Relaxed structures: P63/mmc Ti2InN(0001) on P63/mmc Ti2AlN(0001)

1 cell of Ti2InN(0001) on 1 of Ti2AlN(0001), with [1-210] along [11-20]; the film is strained by −2.9% and −2.9% in the plane and +2.0% along its normal. The learned potential PET-MAD placed the film on the substrate, for up to three pairs of terminations. DFT then relaxed up to 6 Å on each side of the interface, with the rest of the substrate held and the rest of the film rigid, and the same atoms of each slab alone.

The interface (2 Al, 2 In, 4 N and 8 Ti atoms), relaxed in r2SCAN+rVV10:
16
Lattice="2.9751 0 0 -1.4876 2.5765 0 0 0 40.32" pbc="T T F"
Al 0.001 1.715 7.4
Ti 1.487 0.858 9.627
N 2.974 0.001 10.799
Ti -0.001 1.718 11.96
Al 1.488 0.859 14.166
Ti 0.01 1.711 16.391
N -1.475 2.569 17.554
Ti 1.501 0.851 18.726
Ti -0.032 1.723 21.151
N 2.945 0.005 22.325
Ti 1.46 0.862 23.468
In -0.032 1.725 25.876
Ti 1.457 0.862 28.252
N 2.944 0.003 29.409
Ti -0.029 1.722 30.552
In 1.461 0.855 33.026

The slab of P63/mmc Ti2AlN(0001) alone (2 Al, 2 N and 4 Ti atoms), relaxed in r2SCAN+rVV10:
8
Lattice="2.9751 0 0 -1.4876 2.5765 0 0 0 25.6" pbc="T T F"
Al 0.001 1.715 7.155
Ti 1.487 0.858 9.383
N 2.974 0.001 10.554
Ti -0.001 1.718 11.715
Al 1.488 0.859 13.922
Ti 0.004 1.714 16.162
N 1.488 2.574 17.322
Ti 1.483 0.858 18.451

The strained slab of P63/mmc Ti2InN(0001) alone (2 In, 2 N and 4 Ti atoms), relaxed in r2SCAN+rVV10:
8
Lattice="2.9751 0 0 -1.4876 2.5765 0 0 0 25.6" pbc="T T F"
Ti 0.006 1.701 6.87
N 1.487 2.564 8.008
Ti 1.486 0.847 9.146
In -0.005 1.709 11.56
Ti 1.484 0.846 13.936
N 1.483 2.564 15.093
Ti -0.002 1.706 16.236
In 1.488 0.839 18.711

The interface (2 Al, 2 In, 4 N and 8 Ti atoms), relaxed in r2SCAN+rVV10:
16
Lattice="2.9751 0 0 -1.4876 2.5765 0 0 0 38.4" pbc="T T F"
Ti 0.001 1.714 6.548
N 0 0.001 7.705
Ti 1.489 0.857 8.859
Al 0 1.718 11.079
Ti 1.486 0.859 13.297
N -1.487 2.575 14.465
Ti 0.002 1.715 15.628
Al 1.486 0.859 17.851
Ti -0.001 1.716 20.082
N 1.488 2.575 21.251
Ti 1.491 0.855 22.395
In -0.013 1.724 24.808
Ti 1.475 0.861 27.184
N 2.963 0.003 28.34
Ti -0.01 1.721 29.483
In 1.48 0.854 31.958

The slab of P63/mmc Ti2AlN(0001) alone (2 Al, 2 N and 4 Ti atoms), relaxed in r2SCAN+rVV10:
8
Lattice="2.9751 0 0 -1.4876 2.5765 0 0 0 25.6" pbc="T T F"
Ti 0.001 1.714 7.152
N 0 0.001 8.308
Ti 1.489 0.857 9.462
Al 0 1.718 11.682
Ti 1.489 0.858 13.901
N 0 0 15.066
Ti 0.001 1.718 16.249
Al 1.493 0.856 18.465
